Relaxed structures: Im-3m Cr(110) on Fm-3m Mg2Si(110)

9 cells of Cr(110) on 4 of Mg2Si(110), with [2-21] along [1-10]; the film is strained by +1.0% and +1.0% in the plane and −1.1% along its normal. The learned potential PET-MAD placed the film on the substrate, for up to three pairs of terminations. DFT then relaxed up to 6 Å on each side of the interface, with the rest of the substrate held and the rest of the film rigid, and the same atoms of each slab alone.

The interface (Cr108Mg80Si40), relaxed in r2SCAN+rVV10:
228
Lattice="8.9404 0 0 0 12.6436 0 0 0 46.08" pbc="T T F"
Si 2.233 3.16 6.614
Si 6.704 3.16 6.614
Si 2.233 9.482 6.614
Si 6.704 9.482 6.614
Mg -0.001 1.705 6.729
Mg 4.47 1.705 6.729
Mg -0.001 4.61 6.734
Mg 4.47 4.61 6.734
Mg -0.001 8.026 6.729
Mg 4.47 8.026 6.729
Mg -0.001 10.932 6.734
Mg 4.47 10.932 6.734
Si 0.001 0.001 8.83
Si 4.472 0.001 8.83
Si 0.001 6.322 8.83
Si 4.472 6.322 8.83
Mg 2.236 1.607 8.851
Mg 6.706 1.607 8.851
Mg 2.237 4.716 8.853
Mg 6.707 4.716 8.853
Mg 2.236 7.928 8.851
Mg 6.706 7.928 8.851
Mg 2.237 11.038 8.853
Mg 6.707 11.038 8.853
Mg 0 1.58 11.104
Mg 4.47 1.58 11.104
Si 2.235 3.161 11.104
Si 6.705 3.161 11.104
Mg 0 4.741 11.104
Mg 4.47 4.741 11.104
Mg 0 7.902 11.104
Mg 4.47 7.902 11.104
Si 2.235 9.483 11.104
Si 6.705 9.483 11.104
Mg 0 11.063 11.104
Mg 4.47 11.063 11.104
Si 0 0 13.339
Si 4.47 0 13.339
Mg 2.235 1.58 13.339
Mg 6.705 1.58 13.339
Mg 2.235 4.741 13.339
Mg 6.705 4.741 13.339
Si 0 6.322 13.339
Si 4.47 6.322 13.339
Mg 2.235 7.902 13.339
Mg 6.705 7.902 13.339
Mg 2.235 11.063 13.339
Mg 6.705 11.063 13.339
Mg 0 1.58 15.574
Mg 4.47 1.58 15.574
Si 2.235 3.161 15.574
Si 6.705 3.161 15.574
Mg 0 4.741 15.574
Mg 4.47 4.741 15.574
Mg 0 7.902 15.574
Mg 4.47 7.902 15.574
Si 2.235 9.483 15.574
Si 6.705 9.483 15.574
Mg 0 11.063 15.574
Mg 4.47 11.063 15.574
Si 0 0 17.809
Si 4.47 0 17.809
Mg 2.235 1.58 17.809
Mg 6.705 1.58 17.809
Mg 2.235 4.741 17.809
Mg 6.705 4.741 17.809
Si 0 6.322 17.809
Si 4.47 6.322 17.809
Mg 2.235 7.902 17.809
Mg 6.705 7.902 17.809
Mg 2.235 11.063 17.809
Mg 6.705 11.063 17.809
Mg 0 1.58 20.044
Mg 4.47 1.58 20.044
Si 2.235 3.161 20.044
Si 6.705 3.161 20.044
Mg 0 4.741 20.044
Mg 4.47 4.741 20.044
Mg 0 7.902 20.044
Mg 4.47 7.902 20.044
Si 2.235 9.483 20.044
Si 6.705 9.483 20.044
Mg 0 11.063 20.044
Mg 4.47 11.063 20.044
Si -0.001 0.06 22.294
Mg 2.234 1.59 22.281
Mg 6.699 1.589 22.281
Mg 2.233 4.738 22.279
Mg 6.711 4.735 22.279
Si 8.939 6.266 22.297
Si 4.47 6.381 22.294
Mg 2.229 7.91 22.281
Mg 6.704 7.912 22.281
Mg 2.242 11.057 22.279
Mg 6.703 11.059 22.279
Si 4.469 12.588 22.297
Mg 4.45 1.546 24.39
Mg 4.486 4.746 24.355
Mg 8.921 7.868 24.389
Mg 0.016 11.067 24.353
Si 2.305 3.17 24.532
Si 6.633 3.158 24.533
Si 2.163 9.48 24.532
Si 6.776 9.491 24.532
Mg 8.928 1.62 24.673
Mg 0.009 4.693 24.682
Mg 4.458 7.942 24.673
Mg 4.481 11.015 24.683
Mg 2.57 1.628 26.794
Mg 6.186 1.705 26.825
Mg 2.755 4.674 26.813
Mg 6.356 4.75 26.784
Mg 7.038 7.947 26.793
Mg 1.714 8.029 26.825
Mg 7.235 10.991 26.816
Mg 1.887 11.075 26.783
Si 0.021 0.575 27.121
Si 8.912 5.806 27.104
Si 4.49 6.895 27.12
Si 4.442 12.128 27.104
Cr 2.228 0.026 29.051
Cr 0.771 2.125 29.1
Cr 8.159 4.251 29.094
Cr 6.699 6.347 29.051
Cr 5.241 8.446 29.099
Cr 3.688 10.573 29.093
Cr 4.692 0.798 29.159
Cr 7.27 1.395 29.187
Cr 3.228 2.877 29.182
Cr 5.703 3.498 29.18
Cr 1.662 4.98 29.181
Cr 4.237 5.575 29.163
Cr 0.222 7.119 29.159
Cr 2.8 7.716 29.187
Cr 7.698 9.198 29.182
Cr 1.232 9.82 29.179
Cr 6.132 11.302 29.18
Cr 8.707 11.898 29.163
Cr 6.7 0.026 31.225
Cr 0.27 0.717 31.214
Cr 2.724 1.437 31.215
Cr 5.222 2.134 31.236
Cr 7.712 2.832 31.213
Cr 1.218 3.544 31.213
Cr 3.708 4.24 31.237
Cr 6.207 4.937 31.215
Cr 8.661 5.658 31.211
Cr 2.23 6.348 31.225
Cr 4.74 7.038 31.214
Cr 7.194 7.759 31.215
Cr 0.752 8.456 31.236
Cr 3.241 9.153 31.213
Cr 5.689 9.866 31.212
Cr 8.178 10.562 31.237
Cr 1.736 11.259 31.215
Cr 4.191 11.98 31.211
Cr 2.23 0.027 33.304
Cr 4.712 0.73 33.302
Cr 7.205 1.43 33.302
Cr 0.742 2.133 33.302
Cr 3.22 2.837 33.302
Cr 5.71 3.538 33.302
Cr 8.188 4.242 33.301
Cr 1.725 4.945 33.302
Cr 4.218 5.645 33.302
Cr 6.7 6.348 33.304
Cr 0.242 7.052 33.302
Cr 2.735 7.752 33.302
Cr 5.212 8.455 33.301
Cr 7.69 9.159 33.302
Cr 1.24 9.86 33.302
Cr 3.718 10.564 33.301
Cr 6.195 11.267 33.302
Cr 8.688 11.967 33.302
Cr 6.7 0.027 35.383
Cr 0.243 0.729 35.383
Cr 2.727 1.432 35.383
Cr 5.21 2.134 35.383
Cr 7.694 2.837 35.383
Cr 1.237 3.539 35.383
Cr 3.72 4.241 35.383
Cr 6.203 4.944 35.383
Cr 8.687 5.646 35.383
Cr 2.23 6.349 35.383
Cr 4.713 7.051 35.383
Cr 7.197 7.753 35.383
Cr 0.74 8.456 35.383
Cr 3.223 9.158 35.383
Cr 5.707 9.861 35.383
Cr 8.19 10.563 35.383
Cr 1.733 11.265 35.383
Cr 4.217 11.968 35.383
Cr 2.23 0.027 37.446
Cr 4.713 0.729 37.446
Cr 7.197 1.432 37.446
Cr 0.74 2.134 37.446
Cr 3.223 2.837 37.446
Cr 5.707 3.539 37.446
Cr 8.19 4.241 37.446
Cr 1.733 4.944 37.446
Cr 4.217 5.646 37.446
Cr 6.7 6.349 37.446
Cr 0.243 7.051 37.446
Cr 2.727 7.753 37.446
Cr 5.21 8.456 37.446
Cr 7.694 9.158 37.446
Cr 1.237 9.861 37.446
Cr 3.72 10.563 37.446
Cr 6.203 11.265 37.446
Cr 8.687 11.968 37.446
Cr 6.7 0.027 39.51
Cr 0.243 0.729 39.51
Cr 2.727 1.432 39.51
Cr 5.21 2.134 39.51
Cr 7.694 2.837 39.51
Cr 1.237 3.539 39.51
Cr 3.72 4.241 39.51
Cr 6.203 4.944 39.51
Cr 8.687 5.646 39.51
Cr 2.23 6.349 39.51
Cr 4.713 7.051 39.51
Cr 7.197 7.753 39.51
Cr 0.74 8.456 39.51
Cr 3.223 9.158 39.51
Cr 5.707 9.861 39.51
Cr 8.19 10.563 39.51
Cr 1.733 11.265 39.51
Cr 4.217 11.968 39.51

The strained slab of Im-3m Cr(110) alone (Cr108), relaxed in r2SCAN+rVV10:
108
Lattice="8.9404 0 0 0 12.6436 0 0 0 24" pbc="T T F"
Cr 2.229 0.029 6.841
Cr 4.712 0.732 6.841
Cr 7.196 1.434 6.841
Cr 0.739 2.136 6.841
Cr 3.222 2.839 6.841
Cr 5.706 3.541 6.841
Cr 8.189 4.244 6.841
Cr 1.732 4.946 6.841
Cr 4.216 5.649 6.841
Cr 6.699 6.351 6.841
Cr 0.242 7.053 6.841
Cr 2.725 7.756 6.841
Cr 5.209 8.458 6.841
Cr 7.692 9.161 6.841
Cr 1.236 9.863 6.841
Cr 3.719 10.565 6.841
Cr 6.202 11.268 6.841
Cr 8.686 11.97 6.841
Cr 6.699 0.029 8.905
Cr 0.242 0.732 8.905
Cr 2.725 1.434 8.905
Cr 5.209 2.136 8.905
Cr 7.692 2.839 8.905
Cr 1.236 3.541 8.905
Cr 3.719 4.244 8.905
Cr 6.202 4.946 8.905
Cr 8.686 5.649 8.905
Cr 2.229 6.351 8.905
Cr 4.712 7.053 8.905
Cr 7.196 7.756 8.905
Cr 0.739 8.458 8.905
Cr 3.222 9.161 8.905
Cr 5.706 9.863 8.905
Cr 8.189 10.565 8.905
Cr 1.732 11.268 8.905
Cr 4.216 11.97 8.905
Cr 2.229 0.029 10.968
Cr 4.712 0.732 10.968
Cr 7.196 1.434 10.968
Cr 0.739 2.136 10.968
Cr 3.222 2.839 10.968
Cr 5.706 3.541 10.968
Cr 8.189 4.244 10.968
Cr 1.732 4.946 10.968
Cr 4.216 5.649 10.968
Cr 6.699 6.351 10.968
Cr 0.242 7.053 10.968
Cr 2.725 7.756 10.968
Cr 5.209 8.458 10.968
Cr 7.692 9.161 10.968
Cr 1.236 9.863 10.968
Cr 3.719 10.565 10.968
Cr 6.202 11.268 10.968
Cr 8.686 11.97 10.968
Cr 6.699 0.029 13.032
Cr 0.242 0.732 13.032
Cr 2.725 1.434 13.032
Cr 5.209 2.136 13.032
Cr 7.692 2.839 13.032
Cr 1.236 3.541 13.032
Cr 3.719 4.244 13.032
Cr 6.202 4.946 13.032
Cr 8.686 5.649 13.032
Cr 2.229 6.351 13.032
Cr 4.712 7.053 13.032
Cr 7.196 7.756 13.032
Cr 0.739 8.458 13.032
Cr 3.222 9.161 13.032
Cr 5.706 9.863 13.032
Cr 8.189 10.565 13.032
Cr 1.732 11.268 13.032
Cr 4.216 11.97 13.032
Cr 2.229 0.029 15.095
Cr 4.712 0.732 15.095
Cr 7.196 1.434 15.095
Cr 0.739 2.136 15.095
Cr 3.222 2.839 15.095
Cr 5.706 3.541 15.095
Cr 8.189 4.244 15.095
Cr 1.732 4.946 15.095
Cr 4.216 5.649 15.095
Cr 6.699 6.351 15.095
Cr 0.242 7.053 15.095
Cr 2.725 7.756 15.095
Cr 5.209 8.458 15.095
Cr 7.692 9.161 15.095
Cr 1.236 9.863 15.095
Cr 3.719 10.565 15.095
Cr 6.202 11.268 15.095
Cr 8.686 11.97 15.095
Cr 6.699 0.029 17.159
Cr 0.242 0.732 17.159
Cr 2.725 1.434 17.159
Cr 5.209 2.136 17.159
Cr 7.692 2.839 17.159
Cr 1.236 3.541 17.159
Cr 3.719 4.244 17.159
Cr 6.202 4.946 17.159
Cr 8.686 5.649 17.159
Cr 2.229 6.351 17.159
Cr 4.712 7.053 17.159
Cr 7.196 7.756 17.159
Cr 0.739 8.458 17.159
Cr 3.222 9.161 17.159
Cr 5.706 9.863 17.159
Cr 8.189 10.565 17.159
Cr 1.732 11.268 17.159
Cr 4.216 11.97 17.159
